Relaxed point defects in SrGa4Se7 (Pmn21)

Each is one defect in a periodic cell, named by the atoms that it adds and removes. Nearby atoms may have rearranged, and its site needn't be the most stable one. Unless it was free, the lattice is the bulk crystal's, which may come from another functional.

One interstitial Se atom (Ga32Se57Sr8, charge -2), relaxed in r2SCAN+rVV10:
97
Lattice="0 -12.9936 0 0 -6.4968 12.4793 -15.4162 0 0" pbc="T T T"
Ga -13.437 -2.246 1.524
Ga -1.966 -2.242 1.517
Ga -11.547 -11.876 1.687
Ga -3.878 -11.883 1.684
Ga -13.524 -8.674 1.716
Ga -1.886 -8.67 1.708
Ga -11.521 -5.377 1.801
Ga -3.884 -5.385 1.805
Se -15.41 -14.052 2.183
Se -1.736 -11.005 2.237
Se -13.685 -11.002 2.267
Se -13.668 -4.485 2.266
Se -1.74 -4.484 2.262
Se -11.421 -14.193 2.44
Se -3.989 -14.2 2.438
Se -9.48 -10.992 2.424
Se -5.94 -11.003 2.43
Se -9.423 -4.477 2.435
Se -5.985 -4.495 2.436
Se -11.395 -7.701 2.473
Se -4.005 -7.708 2.484
Se -15.415 -7.411 2.459
Sr -7.723 -13.665 2.894
Sr -7.71 -7.188 2.897
Sr -0.1 -12.447 4.651
Ga -5.798 -10.752 4.82
Ga -9.609 -10.747 4.818
Ga -9.549 -4.191 4.813
Ga -5.861 -4.215 4.813
Ga -11.585 -14.085 4.922
Ga -3.856 -14.11 4.921
Ga -11.467 -7.498 4.946
Ga -3.93 -7.523 4.964
Se -13.567 -8.365 5.424
Se -1.831 -8.405 5.435
Se -13.691 -14.976 5.521
Se -1.763 -15.029 5.535
Se -9.427 -14.902 5.491
Se -6.011 -14.921 5.48
Se -9.376 -8.468 5.479
Se -6.032 -8.474 5.477
Se -11.641 -5.141 5.549
Se -7.703 -11.981 5.599
Se -3.673 -11.753 5.604
Se -11.732 -11.726 5.606
Se -3.773 -5.167 5.569
Se -7.711 -5.471 5.667
Sr -0.01 -5.816 6.099
Se -15.339 -10.908 7.003
Ga -1.47 -9.205 7.675
Ga -13.84 -9.132 7.684
Ga -13.64 -15.119 7.945
Ga -1.8 -15.15 7.966
Ga -11.482 -5.231 8.031
Ga -11.518 -11.829 8.073
Ga -3.869 -11.842 8.08
Ga -3.949 -5.259 8.053
Se -4.271 -7.563 8.525
Se -11.189 -7.54 8.51
Se -1.751 -17.468 8.603
Se -13.678 -17.437 8.58
Se -9.289 -11.276 8.639
Se -6.098 -11.274 8.639
Se -9.395 -17.234 8.663
Se -6.031 -17.231 8.664
Se -11.49 -14.217 8.66
Se -3.943 -14.226 8.667
Se -15.405 -7.547 8.653
Se -0.019 -13.883 8.867
Sr -7.707 -7.127 9.052
Sr -7.7 -14.018 9.241
Se -12.905 -10.488 9.379
Se -2.451 -10.52 9.369
Ga -11.481 -7.702 10.875
Ga -3.955 -7.694 10.886
Ga -9.547 -17.294 11.05
Ga -9.532 -10.885 10.987
Ga -5.88 -10.884 10.991
Ga -5.884 -17.293 11.052
Ga -11.541 -14.212 11.118
Ga -3.882 -14.216 11.125
Se -11.621 -18.335 11.731
Se -3.81 -18.334 11.731
Se -9.453 -8.614 11.689
Se -5.971 -8.62 11.715
Se -13.649 -8.277 11.689
Se -1.777 -8.267 11.681
Se -9.445 -15.052 11.826
Se -5.977 -15.053 11.841
Se -13.664 -15.032 11.801
Se -1.754 -15.028 11.795
Se -7.714 -18.604 11.868
Se -7.705 -12.105 11.936
Se -11.599 -11.897 11.856
Se -3.812 -11.9 11.858
Sr -15.407 -18.581 11.97
Sr 0 -12.306 12.012

One interstitial Se atom (Ga32Se57Sr8, charge -1, atomic moments summing to 0.6 μB), loosely relaxed in r2SCAN+rVV10:
97
Lattice="0 -12.9936 0 0 -6.4968 12.4793 -15.4162 0 0" pbc="T T T"
Ga -13.443 -2.275 1.569
Ga -1.943 -2.262 1.593
Ga -11.565 -11.877 1.704
Ga -3.853 -11.888 1.702
Ga -13.531 -8.677 1.682
Ga -1.863 -8.704 1.691
Ga -11.518 -5.36 1.75
Ga -3.871 -5.413 1.818
Se -15.39 -14.038 2.244
Se -13.692 -10.995 2.294
Se -1.712 -11.03 2.277
Se -13.669 -4.517 2.288
Se -1.73 -4.512 2.319
Se -11.407 -14.204 2.416
Se -3.988 -14.209 2.444
Se -9.482 -11.008 2.423
Se -5.925 -11.017 2.443
Se -11.38 -7.702 2.382
Se -9.416 -4.48 2.42
Se -5.964 -4.516 2.441
Se -3.981 -7.747 2.483
Se -0.001 -7.434 2.475
Sr -7.719 -13.68 2.905
Sr -7.694 -7.202 2.924
Sr -0.135 -12.535 4.839
Ga -5.795 -10.762 4.831
Ga -9.61 -10.747 4.817
Ga -11.452 -7.477 4.842
Ga -9.525 -4.187 4.807
Ga -5.834 -4.242 4.816
Ga -11.571 -14.1 4.891
Ga -3.879 -14.125 4.918
Ga -3.898 -7.593 4.955
Se -13.56 -8.26 5.422
Se -1.807 -15.104 5.503
Se -13.672 -15.024 5.475
Se -6.018 -14.953 5.491
Se -9.414 -14.898 5.487
Se -9.391 -8.464 5.47
Se -6.009 -8.493 5.519
Se -1.788 -8.459 5.499
Se -11.622 -5.146 5.511
Se -7.702 -11.982 5.614
Se -3.658 -11.774 5.608
Se -11.751 -11.738 5.563
Se -3.741 -5.236 5.565
Se -7.695 -5.484 5.656
Sr -0.083 -5.741 6.073
Se -15.238 -10.639 6.951
Ga -1.551 -9.036 7.83
Ga -13.646 -8.744 7.782
Ga -13.656 -15.113 7.901
Ga -1.844 -15.132 7.932
Ga -11.585 -11.867 8.026
Ga -11.565 -5.286 7.979
Ga -3.888 -5.279 8.045
Ga -3.89 -11.822 8.077
Se -11.455 -7.646 8.537
Se -9.42 -17.486 8.645
Se -13.711 -17.421 8.575
Se -1.744 -17.415 8.642
Se -11.489 -14.234 8.627
Se -9.412 -11.143 8.604
Se -6.102 -11.143 8.644
Se -4.032 -7.607 8.577
Se -5.999 -17.341 8.668
Se -3.99 -14.201 8.667
Se -0.048 -13.788 8.703
Se -0.005 -7.424 8.745
Sr -7.498 -7.217 9.098
Sr -7.699 -13.875 9.183
Se -13.359 -10.786 9.155
Se -2.354 -10.635 9.381
Ga -9.555 -17.306 11.025
Ga -9.543 -10.828 10.973
Ga -5.875 -10.845 11.01
Ga -11.498 -7.659 10.969
Ga -3.889 -7.673 10.974
Ga -5.864 -17.281 11.06
Ga -11.55 -14.171 11.087
Ga -3.89 -14.208 11.126
Se -9.403 -8.54 11.625
Se -11.662 -18.316 11.732
Se -3.766 -18.312 11.743
Se -9.441 -15.036 11.733
Se -5.941 -8.578 11.739
Se -13.619 -8.426 11.704
Se -1.743 -8.357 11.742
Se -13.674 -14.986 11.765
Se -5.996 -15.033 11.813
Se -1.761 -15.03 11.776
Se -11.632 -11.826 11.785
Se -7.705 -18.571 11.882
Se -7.729 -12.072 11.907
Se -3.817 -11.894 11.868
Sr -15.374 -18.692 12.013
Sr -0.066 -12.293 12.085

One interstitial Sr atom (Ga32Se56Sr9, charge +2), loosely relaxed in r2SCAN+rVV10:
97
Lattice="0 -12.9936 0 0 -6.4968 12.4793 -15.4162 0 0" pbc="T T T"
Ga -13.605 -8.687 1.621
Ga -11.636 -11.891 1.688
Ga -1.887 -8.672 1.673
Ga -13.597 -2.194 1.65
Ga -1.869 -2.191 1.691
Ga -3.82 -11.857 1.755
Ga -11.628 -5.302 1.754
Ga -3.829 -5.282 1.803
Se -9.453 -11.174 2.275
Se -13.704 -10.959 2.342
Se -11.506 -7.666 2.34
Se -3.988 -14.201 2.42
Se -5.992 -11.11 2.352
Se -1.748 -10.938 2.403
Se -3.999 -7.643 2.421
Se -13.74 -4.457 2.379
Se -9.484 -4.488 2.4
Se -1.716 -4.453 2.427
Se -5.965 -4.435 2.436
Se -11.476 -1.238 2.37
Se -0.019 -13.904 2.491
Se -0.025 -7.44 2.519
Sr -7.672 -7.138 2.632
Sr -7.698 -13.936 2.825
Ga -9.686 -10.866 4.584
Ga -5.796 -10.83 4.681
Ga -11.599 -14.206 4.829
Ga -11.701 -7.588 4.765
Ga -9.58 -4.3 4.793
Ga -5.894 -4.274 4.833
Ga -3.89 -14.176 4.877
Ga -3.809 -7.574 4.851
Se -9.525 -8.516 5.103
Se -5.961 -8.512 5.292
Se -13.725 -15.004 5.506
Se -9.458 -15.01 5.469
Se -6.026 -14.984 5.525
Se -1.774 -14.993 5.535
Se -11.73 -11.833 5.489
Se -3.736 -11.809 5.533
Se -13.737 -8.489 5.499
Se -1.753 -8.461 5.536
Se -11.702 -5.278 5.527
Se -7.751 -11.98 5.592
Se -7.731 -5.593 5.625
Se -3.77 -5.251 5.564
Sr -0.024 -12.27 5.964
Sr -0.009 -5.711 5.997
Sr -7.906 -9.576 7.311
Ga -13.625 -15.253 7.897
Ga -1.877 -15.22 7.921
Ga -11.688 -11.97 7.94
Ga -13.565 -8.704 7.882
Ga -1.9 -8.673 7.916
Ga -3.766 -11.884 7.981
Ga -11.582 -5.367 7.987
Ga -3.836 -5.31 8.019
Se -11.523 -14.288 8.627
Se -13.718 -10.981 8.588
Se -1.721 -10.942 8.621
Se -11.399 -7.747 8.585
Se -13.715 -4.54 8.596
Se -1.712 -4.497 8.631
Se -9.487 -17.423 8.661
Se -5.878 -17.259 8.717
Se -3.977 -14.197 8.681
Se -0.033 -13.946 8.725
Se -4.065 -7.669 8.663
Se -0.015 -7.455 8.741
Se -9.533 -11.445 8.821
Se -5.899 -11.187 8.795
Sr -7.591 -13.991 9.249
Sr -7.538 -6.681 9.498
Ga -9.63 -17.199 11.052
Ga -5.757 -17.146 11.125
Ga -11.605 -14.087 11.085
Ga -3.825 -14.048 11.135
Ga -11.558 -7.658 11.057
Ga -3.855 -7.629 11.13
Ga -9.583 -10.792 11.159
Ga -5.834 -10.739 11.177
Se -9.386 -8.465 11.615
Se -11.707 -18.296 11.712
Se -13.721 -14.927 11.726
Se -13.685 -8.448 11.736
Se -3.691 -18.268 11.776
Se -9.487 -14.937 11.753
Se -1.736 -14.931 11.773
Se -11.731 -11.729 11.782
Se -3.697 -11.702 11.821
Se -1.74 -8.457 11.775
Se -5.992 -8.443 11.777
Se -5.917 -14.907 11.862
Se -7.692 -12.041 11.928
Se -7.688 -18.293 12.014
Sr -0.022 -18.694 12.24
Sr -0.025 -12.196 12.292

One interstitial Ga atom (Ga33Se56Sr8, charge +3), loosely relaxed in r2SCAN+rVV10:
97
Lattice="0 -12.9936 0 0 -6.4968 12.4793 -15.4162 0 0" pbc="T T T"
Ga -13.564 -2.142 1.579
Ga -1.849 -2.135 1.567
Ga -11.519 -5.305 1.738
Ga -3.897 -5.307 1.724
Ga -11.556 -11.843 1.793
Ga -3.859 -11.842 1.775
Ga -13.494 -8.674 1.77
Ga -1.917 -8.673 1.761
Se -13.716 -4.469 2.15
Se -1.701 -4.467 2.131
Se -11.466 -14.223 2.421
Se -3.949 -14.221 2.41
Se -13.695 -10.96 2.398
Se -1.721 -10.961 2.384
Se -11.396 -7.663 2.431
Se -4.02 -7.666 2.413
Se -6 -4.543 2.441
Se -9.439 -11.055 2.471
Se -5.979 -11.06 2.458
Se -9.418 -4.539 2.456
Se 0.001 -13.996 2.582
Sr -7.714 -13.828 2.916
Se -15.414 -7.442 2.876
Sr -7.708 -7.359 2.879
Ga -5.86 -10.874 4.844
Ga -3.979 -7.636 4.835
Ga -9.576 -4.408 4.844
Ga -5.84 -4.406 4.827
Sr -0.02 -4.312 4.808
Ga -11.49 -14.266 4.885
Ga -3.934 -14.254 4.875
Ga -9.562 -10.882 4.857
Ga -11.432 -7.644 4.857
Ga -15.415 -8.11 5.239
Se -2.135 -9.161 5.444
Se -5.998 -15.138 5.536
Se -13.283 -9.168 5.454
Se -6 -8.592 5.55
Se -9.424 -15.141 5.553
Se -11.636 -11.959 5.613
Se -3.789 -11.948 5.598
Se -9.409 -8.603 5.563
Se -11.781 -5.363 5.558
Se -3.636 -5.357 5.55
Se -13.634 -14.957 5.676
Se -1.783 -14.93 5.662
Se -7.707 -12.142 5.679
Se -7.704 -5.674 5.662
Sr -15.402 -12.33 6.077
Se 0.001 -7.346 7.683
Ga -13.43 -8.792 7.88
Ga -1.989 -8.796 7.871
Ga -3.803 -5.323 8.048
Ga -13.537 -15.265 8.09
Ga -1.88 -15.258 8.073
Ga -11.544 -11.92 8.079
Ga -3.875 -11.918 8.063
Ga -11.612 -5.324 8.053
Se -3.983 -7.696 8.646
Se -1.698 -17.513 8.722
Se -13.708 -11.008 8.669
Se -9.451 -11.013 8.671
Se -5.969 -11.015 8.665
Se -1.71 -11.011 8.659
Se -11.433 -7.697 8.653
Se -9.472 -4.534 8.68
Se -5.945 -4.53 8.671
Se -13.705 -17.513 8.763
Se -11.438 -14.247 8.775
Se -3.978 -14.244 8.769
Se -0.001 -13.958 8.811
Sr -7.711 -13.731 9.232
Sr -7.706 -7.212 9.177
Ga -5.871 -10.747 11.047
Ga -9.573 -17.267 11.072
Ga -5.843 -17.261 11.063
Ga -9.548 -10.751 11.053
Ga -11.542 -7.613 11.124
Ga -3.874 -7.604 11.118
Ga -11.551 -14.125 11.233
Ga -3.863 -14.117 11.228
Sr -15.4 -11.864 11.593
Se -5.976 -8.471 11.748
Se -13.734 -8.359 11.675
Se -1.677 -8.343 11.664
Se -11.695 -18.262 11.819
Se -3.718 -18.25 11.802
Se -9.441 -15.007 11.831
Se -5.974 -14.999 11.82
Se -11.659 -11.745 11.781
Se -3.758 -11.736 11.769
Se -9.439 -8.477 11.756
Se -7.705 -18.506 11.905
Se -13.756 -14.785 11.917
Se -1.654 -14.771 11.91
Se -7.708 -12 11.919
Sr -15.403 -18.523 12.281

One interstitial Ga atom (Ga33Se56Sr8, charge +1), loosely relaxed in r2SCAN+rVV10:
97
Lattice="0 -12.9936 0 0 -6.4968 12.4793 -15.4162 0 0" pbc="T T T"
Ga -13.537 -8.669 1.64
Ga -13.463 -2.284 1.617
Ga -1.95 -2.285 1.629
Ga -11.502 -11.895 1.689
Ga -3.896 -11.892 1.72
Ga -1.872 -8.682 1.662
Ga -11.54 -5.407 1.781
Ga -3.873 -5.405 1.8
Se -13.661 -11.005 2.151
Se -1.734 -11.015 2.184
Se -15.413 -14.049 2.284
Se -11.41 -14.223 2.415
Se -3.997 -14.221 2.439
Se -9.432 -11.048 2.435
Se -9.43 -4.564 2.429
Se -5.983 -4.555 2.436
Se -13.662 -4.521 2.383
Se -1.746 -4.524 2.392
Se -5.969 -11.044 2.457
Se -11.433 -7.762 2.452
Se -3.978 -7.761 2.465
Se -15.413 -7.505 2.568
Sr -7.695 -13.779 2.95
Sr -7.699 -7.281 2.944
Sr -15.368 -12.03 4.542
Ga -9.585 -10.812 4.827
Ga -9.574 -4.313 4.808
Ga -5.839 -4.308 4.815
Ga -11.558 -14.157 4.887
Ga -3.847 -14.152 4.912
Ga -5.829 -10.817 4.854
Ga -11.557 -7.681 4.918
Ga -3.866 -7.678 4.932
Se -9.447 -15.029 5.511
Se -5.962 -15.025 5.524
Se -13.721 -14.923 5.475
Se -1.689 -14.93 5.491
Se -11.731 -11.785 5.537
Se -9.432 -8.535 5.514
Se -5.989 -8.535 5.53
Se -11.7 -5.312 5.528
Se -3.713 -5.31 5.539
Se -3.68 -11.78 5.56
Se -13.689 -8.538 5.557
Se -1.738 -8.539 5.575
Se -7.713 -12.065 5.665
Se -7.705 -5.555 5.66
Sr -0.014 -5.711 5.982
Ga -0.035 -11.853 7.468
Ga -13.565 -15.123 7.849
Ga -1.86 -15.127 7.862
Ga -13.546 -8.662 7.939
Ga -11.584 -11.836 7.991
Ga -3.845 -11.837 8.01
Ga -1.876 -8.656 7.958
Ga -11.579 -5.289 7.985
Ga -3.84 -5.291 7.996
Se -5.975 -17.485 8.636
Se -13.706 -17.405 8.568
Se -1.717 -17.407 8.586
Se -11.46 -14.178 8.644
Se -11.434 -7.65 8.622
Se -3.989 -7.649 8.646
Se -9.441 -4.492 8.622
Se -3.966 -14.179 8.657
Se -9.463 -11.014 8.654
Se -5.965 -11.012 8.665
Se 0.001 -7.39 8.752
Se -0.003 -13.971 8.925
Se -13.543 -10.843 8.968
Se -1.886 -10.84 8.993
Sr -7.708 -13.732 9.14
Sr -7.706 -7.234 9.125
Ga -9.56 -17.276 11.003
Ga -5.86 -17.278 11.021
Ga -9.571 -10.796 11.044
Ga -11.544 -14.145 11.114
Ga -3.881 -14.144 11.127
Ga -5.854 -10.794 11.056
Ga -11.516 -7.657 11.076
Ga -3.908 -7.653 11.102
Se -11.665 -18.301 11.727
Se -9.436 -15.013 11.729
Se -5.988 -15.012 11.741
Se -13.629 -8.503 11.733
Se -9.418 -8.518 11.72
Se -6.007 -8.515 11.738
Se -1.792 -8.504 11.744
Se -3.754 -18.298 11.753
Se -13.683 -14.941 11.752
Se -1.743 -14.939 11.771
Se -11.665 -11.811 11.815
Se -3.76 -11.811 11.833
Se -7.713 -18.528 11.867
Se -7.713 -12.05 11.88
Sr -0.003 -18.812 11.985
Sr 0.001 -12.239 12.342

One interstitial Ga atom (Ga33Se56Sr8, charge +2, atomic moments summing to 0.6 μB), loosely relaxed in r2SCAN+rVV10:
97
Lattice="0 -12.9936 0 0 -6.4968 12.4793 -15.4162 0 0" pbc="T T T"
Ga -13.472 -2.276 1.616
Ga -1.94 -2.278 1.624
Ga -11.51 -11.894 1.695
Ga -3.899 -11.89 1.719
Ga -13.543 -8.685 1.667
Ga -1.872 -8.687 1.678
Ga -11.544 -5.4 1.778
Ga -3.866 -5.394 1.792
Se -13.669 -11.017 2.195
Se -1.738 -11.017 2.213
Se -15.414 -14.029 2.304
Se -11.41 -14.227 2.408
Se -4.001 -14.227 2.418
Se -9.437 -11.042 2.427
Se -5.976 -11.035 2.434
Se -11.431 -7.759 2.436
Se -3.984 -7.754 2.45
Se -9.433 -4.558 2.417
Se -5.979 -4.552 2.425
Se -13.659 -4.51 2.399
Se -1.749 -4.511 2.411
Se -15.414 -7.512 2.592
Sr -7.698 -13.775 2.932
Sr -7.702 -7.276 2.932
Sr -15.387 -12.045 4.614
Ga -9.576 -10.798 4.814
Ga -5.843 -10.798 4.823
Ga -9.569 -4.312 4.797
Ga -5.847 -4.308 4.806
Ga -11.546 -14.154 4.873
Ga -3.866 -14.147 4.882
Ga -11.548 -7.676 4.897
Ga -3.876 -7.675 4.912
Se -9.449 -15.03 5.51
Se -5.963 -15.024 5.519
Se -13.728 -14.894 5.464
Se -1.685 -14.884 5.477
Se -11.729 -11.781 5.528
Se -3.691 -11.776 5.542
Se -13.687 -8.538 5.542
Se -9.433 -8.529 5.517
Se -5.991 -8.527 5.527
Se -1.736 -8.536 5.549
Se -11.699 -5.312 5.52
Se -3.718 -5.309 5.53
Se -7.711 -12.057 5.65
Se -7.708 -5.555 5.659
Sr -0.009 -5.704 5.935
Ga -13.502 -15.166 7.813
Ga -1.918 -15.164 7.824
Ga -0.004 -11.915 7.8
Ga -13.54 -8.604 7.911
Ga -1.882 -8.604 7.917
Ga -11.526 -11.874 7.959
Ga -3.893 -11.871 7.972
Ga -11.56 -5.296 7.974
Ga -3.86 -5.291 7.984
Se -13.699 -17.422 8.55
Se -9.438 -17.483 8.63
Se -5.979 -17.478 8.644
Se -1.721 -17.422 8.559
Se -11.431 -7.655 8.633
Se -3.989 -7.65 8.646
Se -11.44 -14.194 8.651
Se -3.977 -14.19 8.669
Se -9.451 -11.006 8.655
Se -5.973 -11.008 8.661
Se -0.003 -7.386 8.751
Se 0.001 -14.064 8.92
Se -13.52 -10.835 8.924
Se -1.898 -10.836 8.935
Sr -7.71 -13.747 9.148
Sr -7.703 -7.225 9.123
Ga -9.562 -17.281 11.014
Ga -5.855 -17.281 11.031
Ga -11.544 -14.149 11.133
Ga -9.572 -10.793 11.051
Ga -5.852 -10.791 11.057
Ga -11.52 -7.653 11.096
Ga -3.901 -7.647 11.111
Ga -3.878 -14.145 11.152
Se -11.679 -18.294 11.731
Se -9.435 -15.015 11.735
Se -5.988 -15.012 11.745
Se -13.638 -8.513 11.726
Se -9.417 -8.514 11.72
Se -6.004 -8.511 11.731
Se -1.782 -8.512 11.733
Se -3.737 -18.291 11.753
Se -13.685 -14.944 11.772
Se -1.736 -14.945 11.781
Se -11.677 -11.807 11.803
Se -3.747 -11.803 11.815
Se -7.711 -18.532 11.87
Se -7.713 -12.048 11.875
Sr -0.003 -18.795 12.03
Sr -0.002 -12.244 12.434

Se in place of one Sr atom (Ga32Se57Sr7, charge +2), loosely relaxed in r2SCAN+rVV10:
96
Lattice="0 -12.9936 0 0 -6.4968 12.4793 -15.4162 0 0" pbc="T T T"
Se -0.003 -12.595 0.753
Ga -13.577 -8.73 1.531
Ga -1.847 -8.727 1.53
Ga -11.511 -11.914 1.648
Ga -3.904 -11.916 1.648
Ga -11.566 -5.451 1.7
Ga -3.855 -5.445 1.703
Ga -13.389 -2.319 1.69
Ga -2.022 -2.313 1.691
Se -13.705 -11.087 2.346
Se -13.71 -4.562 2.286
Se -1.71 -4.558 2.286
Se -11.363 -14.23 2.41
Se -4.054 -14.23 2.413
Se -1.714 -11.084 2.351
Se -9.463 -11.021 2.4
Se -5.954 -11.024 2.401
Se -11.478 -7.811 2.378
Se -3.945 -7.806 2.378
Se -9.47 -4.604 2.378
Se -5.95 -4.595 2.378
Se -0.004 -7.542 2.451
Se -15.414 -14.065 2.655
Sr -7.708 -13.753 2.915
Sr -7.703 -7.281 2.891
Ga -9.577 -10.786 4.796
Ga -5.843 -10.783 4.798
Ga -9.587 -4.325 4.761
Ga -5.834 -4.32 4.763
Ga -11.53 -14.136 4.887
Ga -3.888 -14.129 4.888
Ga -11.573 -7.678 4.854
Ga -3.846 -7.672 4.853
Se -9.433 -15.043 5.477
Se -5.985 -15.036 5.477
Se -13.698 -14.913 5.456
Se -1.718 -14.903 5.456
Se -11.7 -11.78 5.507
Se -3.718 -11.772 5.504
Se -13.698 -8.506 5.515
Se -9.443 -8.508 5.465
Se -5.974 -8.504 5.467
Se -1.72 -8.497 5.512
Se -11.709 -5.318 5.484
Se -3.71 -5.311 5.483
Se -7.71 -12.044 5.616
Se -7.709 -5.55 5.605
Sr -15.413 -5.743 6.085
Sr -15.412 -12.119 6.158
Ga -13.561 -15.194 7.868
Ga -1.856 -15.191 7.867
Ga -13.576 -8.685 7.912
Ga -1.842 -8.681 7.909
Ga -11.577 -5.32 7.946
Ga -3.838 -5.319 7.944
Ga -11.586 -11.816 7.985
Ga -3.83 -11.814 7.982
Se -13.686 -17.451 8.568
Se -1.729 -17.45 8.564
Se -11.446 -14.183 8.591
Se -3.972 -14.179 8.593
Se -9.46 -10.988 8.615
Se -5.955 -10.982 8.615
Se -11.465 -7.68 8.641
Se -3.953 -7.678 8.645
Se -9.447 -4.517 8.61
Se -5.967 -4.514 8.611
Se 0 -13.934 8.715
Se -13.678 -10.942 8.673
Se -1.737 -10.941 8.666
Se -0.001 -7.445 8.784
Sr -7.704 -13.696 9.112
Sr -7.704 -7.213 9.136
Ga -9.546 -17.24 10.994
Ga -5.87 -17.236 10.994
Ga -9.588 -10.752 10.996
Ga -5.826 -10.745 10.996
Ga -11.547 -14.134 11.053
Ga -3.871 -14.125 11.054
Ga -11.553 -7.51 11.075
Ga -3.859 -7.503 11.078
Se -11.691 -18.172 11.723
Se -3.724 -18.166 11.723
Se -13.662 -15.04 11.656
Se -9.422 -14.957 11.681
Se -5.993 -14.953 11.685
Se -1.758 -15.035 11.655
Se -11.705 -11.778 11.736
Se -3.709 -11.77 11.739
Se -9.498 -8.483 11.745
Se -5.912 -8.475 11.749
Se -7.704 -11.962 11.845
Se -7.707 -18.499 11.856
Se -13.767 -8.175 11.891
Se -1.642 -8.171 11.889
Sr -0.001 -12.383 12.096

Se in place of one Sr atom (Ga32Se57Sr7, charge -2), loosely relaxed in r2SCAN+rVV10:
96
Lattice="0 -12.9936 0 0 -6.4968 12.4793 -15.4162 0 0" pbc="T T T"
Se -15.264 -12.349 0.16
Ga -13.547 -2.185 1.52
Ga -1.864 -2.145 1.499
Ga -11.66 -11.804 1.74
Ga -3.805 -11.799 1.74
Ga -13.584 -8.738 1.667
Ga -1.841 -8.74 1.653
Ga -11.595 -5.289 1.747
Ga -3.805 -5.28 1.744
Se -15.39 -13.638 2.073
Se -9.451 -11.068 2.349
Se -11.459 -14.169 2.359
Se -3.966 -14.167 2.355
Se -5.994 -11.049 2.358
Se -11.451 -7.63 2.371
Se -3.959 -7.627 2.37
Se -9.449 -4.459 2.369
Se -5.959 -4.471 2.365
Se -13.701 -4.414 2.411
Se -1.7 -4.382 2.386
Se -0.009 -7.419 2.468
Sr -7.725 -13.735 2.832
Se -1.962 -10.802 2.777
Sr -7.711 -7.209 2.838
Se -13.405 -10.741 2.885
Ga -9.576 -10.789 4.717
Ga -5.859 -10.779 4.73
Ga -5.844 -4.269 4.749
Ga -11.556 -14.133 4.809
Ga -3.873 -14.116 4.805
Ga -11.558 -7.64 4.815
Ga -3.869 -7.634 4.817
Ga -9.574 -4.271 4.753
Se -5.979 -14.992 5.45
Se -13.704 -14.904 5.448
Se -1.721 -14.881 5.441
Se -9.443 -8.515 5.433
Se -5.987 -8.5 5.432
Se -9.448 -14.998 5.462
Se -3.781 -11.789 5.549
Se -13.687 -8.395 5.546
Se -1.742 -8.397 5.54
Se -11.664 -5.285 5.506
Se -3.751 -5.28 5.503
Se -7.715 -12.02 5.595
Se -11.642 -11.811 5.565
Se -7.708 -5.521 5.585
Sr -15.402 -12.119 5.99
Sr -0.004 -5.738 6.077
Ga -13.556 -15.192 7.845
Ga -1.861 -15.185 7.837
Ga -13.571 -8.673 7.924
Ga -1.856 -8.673 7.919
Ga -11.542 -11.883 8.008
Ga -3.88 -11.871 7.993
Ga -11.572 -5.344 7.968
Ga -3.847 -5.34 7.965
Se -1.751 -10.983 8.547
Se -3.972 -14.224 8.648
Se -13.669 -10.983 8.557
Se -11.446 -7.694 8.638
Se -3.985 -7.691 8.632
Se -13.687 -4.462 8.555
Se -1.735 -4.457 8.55
Se -11.447 -14.235 8.664
Se 0.001 -13.94 8.689
Se -9.421 -11.061 8.66
Se -6.003 -11.062 8.657
Se -9.446 -4.565 8.665
Se -5.977 -4.558 8.658
Se -0.006 -7.47 8.815
Sr -7.712 -13.815 9.193
Sr -7.711 -7.282 9.154
Ga -9.58 -10.799 11.044
Ga -5.842 -10.802 11.042
Ga -9.631 -17.401 11.073
Ga -5.799 -17.38 11.062
Ga -3.866 -14.202 11.139
Ga -11.619 -7.681 11.112
Ga -3.82 -7.672 11.106
Ga -11.54 -14.229 11.158
Se -1.87 -8.842 11.639
Se -9.418 -15.104 11.726
Se -5.986 -15.083 11.719
Se -13.513 -8.943 11.663
Se -9.444 -8.51 11.686
Se -5.987 -8.514 11.682
Se -11.8 -18.307 11.764
Se -3.647 -18.299 11.764
Se -13.682 -15.028 11.768
Se -1.733 -15.006 11.754
Se -11.658 -11.874 11.762
Se -3.749 -11.847 11.757
Se -7.701 -18.604 11.872
Se -7.712 -12.069 11.878
Sr -15.401 -12.209 12.277
